Relaxed structures from a DFT study of interstitial H in amorphous In-Ga-Zn oxide (In:Ga:Zn = 5:1:6)

They can include metastable forms and reference structures, such as a clean host or a free molecule. Learned potentials proposed many of the starting structures, and made any amorphous part.

A periodic cell (Ga6HIn30O90Zn36, charge -1), relaxed in r2SCAN:
163
Lattice="12.7547 0 0 0 12.7547 0 0 0 12.7547" pbc="T T T"
In 7.609 11.375 0.033
In 1.353 11.666 0.018
Zn 12.514 8.443 0.107
O 7.34 0.669 0.203
In 8.772 2.271 0.207
O 2.047 1.088 0.287
Zn 4.725 10.128 0.383
O 1.063 4.117 0.599
Zn 10.298 5.987 0.613
Zn 9.816 9.427 0.639
O 6.887 3.226 0.746
In 11.843 3.448 0.742
O 3.235 11.373 1.101
Zn 0.616 5.913 1.284
O 6.921 7.243 1.439
Zn 2.985 4.498 1.504
In 6.424 5.118 1.474
O 9.178 11.091 1.515
O 3.631 8.555 1.568
O 12.743 12.067 1.638
O 9.962 7.71 1.691
O 6.249 10.009 1.658
O 4.7 1.147 1.789
O 0.391 7.855 1.8
In 10.626 0.258 1.921
In 6.754 1.115 2.125
O 12.012 1.966 2.132
O 11.573 5.177 2.128
In 1.202 1.331 2.175
O 8.916 1.694 2.31
O 4.722 4.805 2.611
O 8.212 5.008 2.638
In 5.427 8.322 2.622
O 2.06 5.803 2.737
O 2.383 2.915 2.802
Zn 7.748 10.505 2.845
Ga 3.014 11.182 2.882
In 8.44 7.04 3.081
In 2.11 7.909 3.081
In 11.569 7.758 3.166
In 4.375 2.636 3.401
O 1.774 9.967 3.497
In 12.733 11.183 3.541
O 7.221 12.28 3.51
O 6.425 2.555 3.648
O 1.905 12.625 3.585
In 8.38 3.216 3.737
O 11.244 9.713 3.706
Ga 11.29 4.795 3.929
O 10.758 12.515 3.888
O 4.431 10.841 3.972
Zn 1.757 4.278 4.056
O 6.425 6.86 4.063
O 8.112 8.962 4.065
O 3.943 7.822 4.199
O 10.304 6.439 4.303
O 10.281 3.42 4.448
Zn 8.793 0.146 4.528
In 4.613 5.809 4.602
O 0.434 7.712 4.65
Zn 5.578 12.303 4.583
O 4.23 1.072 4.882
O 0.107 4.681 4.886
Zn 9.619 9.956 4.874
O 3.561 4.076 4.998
Ga 2.552 0.339 5.277
O 8.354 1.797 5.523
In 3.701 9.656 5.547
Zn 12.399 9.212 5.679
O 0.016 11.241 5.663
Zn 11.152 12.293 5.81
Zn 0.536 6.245 5.915
In 6.753 7.868 5.861
O 9.27 11.576 5.939
O 1.762 1.798 6.016
Zn 10.116 2.445 6.15
Zn 10.094 6.967 6.214
O 10.441 8.844 6.205
O 5.697 9.549 6.215
O 2.918 11.649 6.436
O 6.227 12.481 6.392
Zn 3.425 2.752 6.451
H 2.556 8.717 6.492
O 5.048 6.505 6.663
O 11.219 1.099 6.894
In 6.672 1.761 6.874
O 6.497 3.832 6.93
O 8.228 6.81 6.864
O 9.816 4.023 7.215
O 11.696 6.357 7.214
Zn 0.31 1.799 7.271
Zn 8.113 4.796 7.338
Zn 7.867 11.762 7.266
Zn 1.077 11.105 7.434
Zn 4.479 12.417 7.372
O 1.746 6.41 7.492
O 0.007 9.301 7.596
Zn 3.468 7.366 7.688
O 4.623 1.563 7.799
O 3.43 3.861 8.035
Ga 11.285 4.736 7.966
Zn 10.779 9.336 7.997
O 0.024 3.601 8.112
Zn 5.855 9.865 8.147
In 5.317 4.988 8.243
O 0.525 0.127 8.291
Zn 0.345 7.551 8.277
O 7.712 10.207 8.362
Zn 1.762 4.672 8.464
O 7.503 0.698 8.558
O 4.172 8.952 8.618
Zn 11.348 12.654 8.574
Zn 8.168 7.214 8.897
O 4.946 11.477 9.006
O 7.679 5.332 9.196
Ga 3.974 2.407 9.338
O 9.779 8.223 9.349
O 1.547 10.64 9.318
O 10.826 10.852 9.254
O 4.181 6.357 9.446
O 10.676 1.216 9.829
O 10.938 4.894 9.8
Zn 1.583 0.066 9.912
Zn 8.801 1.096 9.924
O 2.348 1.917 10.012
O 5.024 3.835 10.032
Zn 12.383 3.591 10.108
O 12.724 7.807 10.121
Zn 5.057 7.963 10.09
O 6.931 8.089 10.13
In 8.867 10.032 10.11
In 3.433 10.391 10.076
In 6.255 12.549 10.19
O 1.381 4.612 10.397
In 12.578 10.041 10.386
In 9.055 4.621 10.671
O 8.222 11.972 10.762
O 5.039 1.366 10.916
O 8.092 2.739 10.923
Zn 10.821 7.41 10.851
Zn 0.787 6.292 11.148
O 2.871 12.048 11.244
O 12.729 12.183 11.211
In 3.966 5.461 11.332
Ga 11.559 0.827 11.382
O 4.212 9.046 11.517
O 12.5 2.429 11.623
In 6.005 3.094 11.674
O 9.153 6.461 11.746
In 1.911 2.894 11.829
O 11.087 9.301 11.88
O 5.589 11.561 12.044
O 5.963 5.683 12.149
In 7.324 7.465 12.095
O 8.256 9.433 12.113
O 2.415 6.538 12.238
O 1.194 9.626 12.178
O 12.02 6.494 12.408
O 3.777 3.741 12.549
Zn 2.694 8.38 12.604
In 4.127 0.348 12.682
O 10.327 0.829 12.71
O 10.003 4 12.683

A periodic cell (Ga6HIn30O90Zn36, charge -1), relaxed in HSE06:
163
Lattice="12.7547 0 0 0 12.7547 0 0 0 12.7547" pbc="T T T"
In 7.638 11.396 0.015
In 1.371 11.669 0.027
Zn 12.531 8.443 0.123
O 7.374 0.68 0.213
In 8.78 2.281 0.212
O 2.061 1.093 0.287
Zn 4.734 10.149 0.381
O 1.063 4.13 0.586
Zn 10.322 5.995 0.626
Zn 9.795 9.421 0.64
O 6.898 3.245 0.702
In 11.861 3.445 0.735
O 3.243 11.382 1.108
Zn 0.589 5.907 1.32
O 6.92 7.225 1.42
Zn 2.984 4.504 1.489
In 6.423 5.108 1.457
O 9.134 11.07 1.51
O 3.6 8.528 1.573
O 0.004 12.081 1.646
O 9.959 7.709 1.709
O 6.203 9.963 1.687
O 4.718 1.16 1.768
O 0.363 7.847 1.829
In 10.653 0.321 1.94
In 6.762 1.115 2.112
O 12.053 1.981 2.129
O 11.565 5.151 2.127
In 1.229 1.325 2.171
O 8.92 1.715 2.307
O 4.725 4.811 2.591
In 5.396 8.27 2.589
O 8.183 5.016 2.656
O 2.063 5.809 2.734
O 2.396 2.912 2.787
Zn 7.707 10.489 2.832
Ga 3.003 11.177 2.883
In 8.424 7.044 3.067
In 2.09 7.914 3.084
In 11.551 7.774 3.189
In 4.381 2.638 3.382
O 1.745 9.971 3.453
In 12.724 11.178 3.529
O 7.2 12.284 3.494
O 6.427 2.568 3.603
O 1.914 12.63 3.581
In 8.374 3.221 3.729
O 11.241 9.722 3.719
Ga 11.283 4.794 3.931
O 10.733 12.52 3.869
Zn 1.757 4.273 4.04
O 6.396 6.861 4.044
O 4.397 10.867 4.002
O 8.111 8.944 4.059
O 3.924 7.819 4.188
O 10.304 6.437 4.299
O 10.268 3.42 4.434
Zn 8.765 0.142 4.524
In 4.585 5.813 4.566
Zn 5.57 12.326 4.583
O 0.424 7.72 4.653
O 4.225 1.095 4.878
O 0.107 4.692 4.869
Zn 9.603 9.934 4.889
O 3.571 4.076 4.98
Ga 2.558 0.331 5.27
O 8.33 1.802 5.521
In 3.725 9.654 5.551
O 0.011 11.252 5.641
Zn 12.393 9.228 5.679
Zn 11.142 12.302 5.784
Zn 0.512 6.252 5.917
In 6.729 7.823 5.851
O 9.259 11.575 5.927
O 1.76 1.783 6.004
Zn 10.1 2.445 6.143
Zn 10.08 6.963 6.216
O 10.442 8.837 6.22
O 5.701 9.505 6.231
Zn 3.423 2.736 6.429
O 2.924 11.657 6.441
O 6.225 12.488 6.397
H 2.541 8.744 6.456
O 5.025 6.476 6.634
O 11.206 1.091 6.891
In 6.682 1.753 6.906
O 8.206 6.811 6.871
O 6.507 3.815 6.985
Zn 0.303 1.785 7.25
O 9.826 4.037 7.19
O 11.687 6.353 7.226
Zn 7.866 11.755 7.263
Zn 8.119 4.79 7.397
Zn 1.078 11.108 7.439
Zn 4.481 12.421 7.382
O 1.737 6.42 7.497
O 0.019 9.311 7.59
Zn 3.468 7.36 7.69
O 4.63 1.564 7.806
O 3.406 3.836 8.024
Ga 11.287 4.726 7.966
Zn 10.795 9.333 8.01
O 0.024 3.59 8.094
In 5.251 4.958 8.197
Zn 5.85 9.859 8.155
O 0.529 0.126 8.296
Zn 0.336 7.56 8.285
O 7.7 10.23 8.394
Zn 1.748 4.672 8.457
O 7.501 0.699 8.573
O 4.159 8.95 8.627
Zn 11.359 12.66 8.589
Zn 8.174 7.216 8.915
O 4.944 11.475 9.018
O 7.769 5.332 9.244
Ga 3.976 2.397 9.34
O 1.541 10.644 9.341
O 10.842 10.847 9.273
O 4.2 6.337 9.431
O 9.775 8.244 9.364
O 10.958 4.855 9.797
Zn 1.579 0.065 9.928
Zn 8.802 1.104 9.938
O 10.679 1.196 9.855
O 2.367 1.908 10.036
O 5.032 3.825 10.01
Zn 12.401 3.563 10.094
O 12.721 7.824 10.131
Zn 5.038 7.96 10.097
O 6.911 8.064 10.139
In 8.876 10.048 10.108
In 3.426 10.396 10.074
In 6.256 12.537 10.193
O 1.371 4.599 10.388
In 12.583 10.046 10.414
In 9.105 4.623 10.7
O 8.22 11.978 10.76
O 5.066 1.365 10.921
O 8.122 2.749 10.93
Zn 10.823 7.452 10.876
Zn 0.793 6.283 11.151
O 12.739 12.185 11.235
In 3.992 5.452 11.319
O 2.886 12.043 11.256
Ga 11.567 0.824 11.403
O 4.212 9.076 11.513
O 12.513 2.42 11.63
In 6.042 3.096 11.63
In 1.917 2.901 11.831
O 9.174 6.465 11.768
O 11.098 9.308 11.907
O 5.964 5.689 12.143
In 7.34 7.454 12.083
O 8.248 9.438 12.09
O 5.617 11.586 12.066
O 2.45 6.55 12.176
O 1.194 9.637 12.196
O 12.039 6.5 12.419
O 3.768 3.752 12.526
Zn 2.707 8.38 12.593
In 4.134 0.356 12.678
O 10.344 0.844 12.736
O 10.024 3.99 12.689

A periodic cell (Ga6HIn30O90Zn36, charge -1), relaxed in r2SCAN:
163
Lattice="12.7547 0 0 0 12.7547 0 0 0 12.7547" pbc="T T T"
Zn 12.455 8.449 0.039
In 1.287 11.625 0.013
In 7.553 11.346 0.051
O 7.375 0.636 0.216
O 2.019 1.101 0.225
In 8.781 2.264 0.219
Zn 4.665 10.122 0.379
O 0.963 4.219 0.545
Zn 10.351 6.059 0.465
Zn 9.798 9.477 0.646
In 11.792 3.427 0.742
O 6.886 3.12 0.824
O 3.162 11.399 1.083
Zn 3.099 4.846 1.361
O 6.896 7.241 1.415
In 6.515 5.066 1.489
Zn 0.604 5.815 1.599
O 9.946 7.714 1.631
O 3.58 8.616 1.601
O 9.137 11.112 1.553
O 0.369 7.788 1.732
O 6.24 10.025 1.669
O 12.749 12.074 1.667
O 4.684 1.139 1.751
In 10.614 0.239 1.955
In 6.748 1.116 2.115
In 1.193 1.344 2.141
O 11.522 5.187 2.123
O 11.997 1.973 2.151
O 8.946 1.69 2.349
O 4.749 4.86 2.568
In 5.384 8.331 2.591
O 8.198 5.015 2.736
O 2.353 2.933 2.757
O 2.133 5.821 2.857
Zn 7.748 10.493 2.893
Ga 2.968 11.241 2.869
In 8.429 7.069 3.053
In 11.546 7.829 3.13
In 2.07 7.937 3.087
In 4.359 2.695 3.305
O 7.218 12.28 3.52
O 6.409 2.55 3.646
O 11.189 9.783 3.58
O 1.764 10.007 3.585
In 12.696 11.227 3.62
O 1.848 12.663 3.617
In 8.368 3.186 3.785
O 4.402 10.907 3.93
Ga 11.245 4.866 3.964
O 6.346 6.961 4.028
O 10.837 12.537 3.956
Zn 1.742 4.234 4.062
O 8.174 8.97 4.178
O 10.263 6.537 4.255
O 3.84 7.88 4.299
Zn 8.796 0.082 4.546
Zn 5.547 12.367 4.545
O 10.188 3.582 4.63
In 4.557 5.851 4.563
O 0.404 7.635 4.571
O 4.245 1.145 4.811
O 0.095 4.708 4.846
O 3.574 4.09 4.972
Zn 9.791 9.881 4.969
Ga 2.584 0.482 5.241
O 8.374 1.729 5.528
In 3.524 9.776 5.476
In 6.724 7.998 5.8
Zn 0.119 9.131 5.779
O 0.006 11.127 5.817
Zn 11.121 12.202 5.9
Zn 0.443 6.242 6.01
O 9.248 11.496 5.959
O 1.778 1.88 6.072
Zn 10.097 2.401 6.215
Zn 10.076 7.08 6.162
O 10.897 8.873 6.278
O 5.467 9.508 6.294
O 2.943 11.775 6.385
O 6.196 12.486 6.365
Zn 3.44 2.867 6.485
O 5.011 6.494 6.683
O 1.978 8.988 6.653
O 6.522 3.834 6.817
O 8.2 6.888 6.779
O 11.273 1.066 6.892
In 6.675 1.761 6.859
O 11.51 6.184 7.039
Zn 8.143 4.84 7.22
Zn 7.783 11.692 7.249
Zn 0.322 1.833 7.33
Zn 3.371 7.461 7.296
Zn 1.264 11.283 7.4
Zn 4.505 12.432 7.399
O 9.676 3.779 7.506
O 1.702 6.428 7.52
O 4.597 1.61 7.77
Ga 11.19 4.675 7.946
O 3.446 3.983 8.086
Zn 10.806 9.064 8.144
O 12.728 3.61 8.176
In 5.41 4.985 8.199
Zn 5.716 9.709 8.247
O 0.566 0.138 8.367
O 7.567 10.154 8.355
Zn 1.712 4.74 8.519
O 7.411 0.646 8.557
Zn 1.126 8.142 8.554
Zn 11.328 12.656 8.569
O 4.094 8.668 8.703
Zn 7.938 7.259 8.846
O 4.782 11.361 9.001
O 7.547 5.352 9.069
O 1.359 10.249 9.086
O 10.736 10.853 9.124
Ga 4.013 2.457 9.339
O 9.531 8.178 9.366
O 12.15 8.317 9.371
O 10.596 1.175 9.827
O 10.848 5.035 9.789
Zn 8.714 1.057 9.92
Zn 1.588 0.233 9.983
O 2.39 1.998 10.025
O 5.151 3.827 9.974
H 2.694 7.065 10.089
O 6.729 8.06 10.15
In 8.806 10.041 10.08
In 3.224 10.217 10.057
Zn 12.313 3.736 10.179
Zn 4.864 7.689 10.193
In 6.144 12.446 10.162
O 1.868 7.527 10.3
O 1.35 4.576 10.441
Zn 10.892 7.124 10.45
In 12.393 10.18 10.43
In 8.91 4.631 10.617
O 8.129 11.942 10.747
O 5.013 1.341 10.895
O 8.069 2.725 10.931
O 2.761 11.961 11.155
O 12.713 12.238 11.181
In 4.235 5.517 11.327
Ga 11.521 0.876 11.367
Zn 1.025 6.12 11.532
O 4.155 9.042 11.54
O 12.479 2.458 11.602
In 6 3.043 11.722
O 9.135 6.439 11.667
In 1.931 2.967 11.85
O 11.097 9.544 11.982
O 6.263 5.456 12.149
O 11.988 6.638 12.086
In 7.352 7.458 12.07
O 8.225 9.434 12.1
O 1.181 9.605 12.131
O 5.523 11.571 12.069
O 3.855 3.756 12.484
In 4.067 0.341 12.649
Zn 2.658 8.266 12.572
O 10.348 0.847 12.742
O 9.985 4.019 12.663
O 2.672 6.321 12.697

A periodic cell (Ga6HIn30O90Zn36, charge -1), relaxed in HSE06:
163
Lattice="12.7547 0 0 0 12.7547 0 0 0 12.7547" pbc="T T T"
O 10.359 0.858 0.004
Zn 12.464 8.443 0.044
In 7.575 11.36 0.034
In 1.297 11.622 0.015
O 7.414 0.642 0.223
O 2.032 1.109 0.226
In 8.79 2.277 0.218
Zn 4.67 10.143 0.389
O 0.965 4.231 0.528
Zn 10.366 6.054 0.46
Zn 9.785 9.47 0.633
In 11.811 3.428 0.735
O 6.899 3.13 0.798
O 3.16 11.409 1.095
Zn 3.117 4.886 1.346
O 6.901 7.227 1.408
In 6.514 5.056 1.488
O 9.101 11.087 1.543
Zn 0.599 5.805 1.622
O 9.945 7.705 1.637
O 3.562 8.598 1.619
O 4.703 1.16 1.73
O 0.354 7.776 1.748
O 6.203 9.984 1.694
O 0.01 12.084 1.666
In 10.638 0.296 1.965
In 6.754 1.124 2.097
In 1.214 1.332 2.137
O 12.032 1.983 2.139
O 11.524 5.166 2.124
O 8.953 1.707 2.345
O 4.751 4.869 2.559
In 5.364 8.286 2.568
O 2.36 2.91 2.769
O 8.171 5.022 2.755
O 2.135 5.822 2.859
Zn 7.715 10.484 2.875
Ga 2.948 11.229 2.874
In 8.427 7.067 3.039
In 11.54 7.831 3.135
In 2.055 7.934 3.096
In 4.363 2.696 3.293
O 7.197 12.286 3.499
O 6.413 2.565 3.603
O 11.197 9.775 3.594
O 1.732 10.002 3.555
In 12.685 11.224 3.603
O 1.847 12.66 3.618
In 8.364 3.187 3.775
O 10.833 12.53 3.929
Ga 11.245 4.86 3.962
O 6.318 6.962 4.019
O 4.365 10.921 3.957
Zn 1.749 4.226 4.053
O 10.265 6.534 4.243
O 8.168 8.948 4.174
O 3.817 7.869 4.308
Zn 8.766 0.08 4.54
Zn 5.539 12.378 4.543
O 10.18 3.578 4.61
In 4.542 5.856 4.56
O 0.393 7.635 4.572
O 4.242 1.156 4.801
O 0.098 4.711 4.833
O 3.588 4.095 4.962
Zn 9.784 9.869 4.973
Ga 2.59 0.478 5.234
O 8.357 1.732 5.521
In 3.531 9.771 5.485
In 6.727 7.983 5.778
Zn 0.113 9.146 5.756
O 0.003 11.137 5.798
O 9.243 11.5 5.941
Zn 11.119 12.217 5.873
Zn 0.431 6.241 6.011
O 1.787 1.869 6.073
Zn 10.086 2.4 6.204
Zn 10.078 7.078 6.153
O 10.888 8.872 6.29
O 5.466 9.469 6.292
O 2.95 11.783 6.388
O 6.198 12.491 6.366
Zn 3.446 2.862 6.475
O 1.981 9.009 6.646
O 5.007 6.469 6.689
O 6.528 3.812 6.838
O 8.19 6.892 6.771
O 11.265 1.061 6.891
In 6.686 1.751 6.883
O 11.501 6.173 7.039
Zn 8.141 4.837 7.231
Zn 7.786 11.687 7.249
Zn 0.321 1.825 7.318
Zn 3.378 7.458 7.306
Zn 1.267 11.281 7.395
Zn 4.507 12.441 7.404
O 9.684 3.785 7.489
O 1.7 6.44 7.524
O 4.608 1.613 7.778
Ga 11.191 4.669 7.949
O 3.449 3.975 8.083
O 12.726 3.608 8.172
In 5.408 4.963 8.189
Zn 10.802 9.078 8.157
Zn 5.705 9.723 8.238
O 0.571 0.136 8.372
O 7.563 10.155 8.361
Zn 1.717 4.746 8.519
O 7.41 0.645 8.568
Zn 1.132 8.148 8.575
Zn 11.338 12.663 8.584
O 4.082 8.685 8.71
Zn 7.939 7.256 8.851
O 4.786 11.373 9.014
O 7.556 5.348 9.073
O 1.36 10.258 9.103
O 10.732 10.855 9.144
Ga 4.016 2.463 9.336
O 9.527 8.183 9.376
O 12.15 8.333 9.375
O 10.843 5.02 9.787
Zn 8.71 1.061 9.934
O 10.594 1.159 9.851
Zn 1.585 0.24 9.997
O 2.412 1.993 10.046
O 5.168 3.816 9.959
H 2.688 7.063 10.102
In 8.79 10.036 10.076
In 3.222 10.231 10.06
Zn 12.322 3.726 10.173
Zn 4.861 7.718 10.203
O 6.732 8.042 10.165
In 6.138 12.452 10.175
O 1.867 7.523 10.314
O 1.351 4.565 10.439
In 12.387 10.181 10.442
Zn 10.899 7.132 10.451
In 8.918 4.632 10.611
O 8.113 11.934 10.74
O 5.032 1.344 10.915
O 8.08 2.741 10.936
O 2.766 11.962 11.165
O 12.716 12.234 11.195
In 4.242 5.52 11.314
Ga 11.528 0.874 11.383
Zn 1.038 6.101 11.541
O 4.148 9.076 11.546
O 12.489 2.451 11.603
In 6.004 3.057 11.713
O 9.127 6.42 11.674
In 1.942 2.973 11.853
O 11.107 9.54 11.993
O 11.994 6.637 12.082
In 7.359 7.445 12.069
O 8.212 9.434 12.086
O 1.176 9.613 12.143
O 5.543 11.594 12.094
O 6.25 5.461 12.16
O 3.858 3.768 12.46
Zn 2.669 8.272 12.572
In 4.068 0.348 12.652
O 10.007 4.005 12.669
O 2.685 6.326 12.692
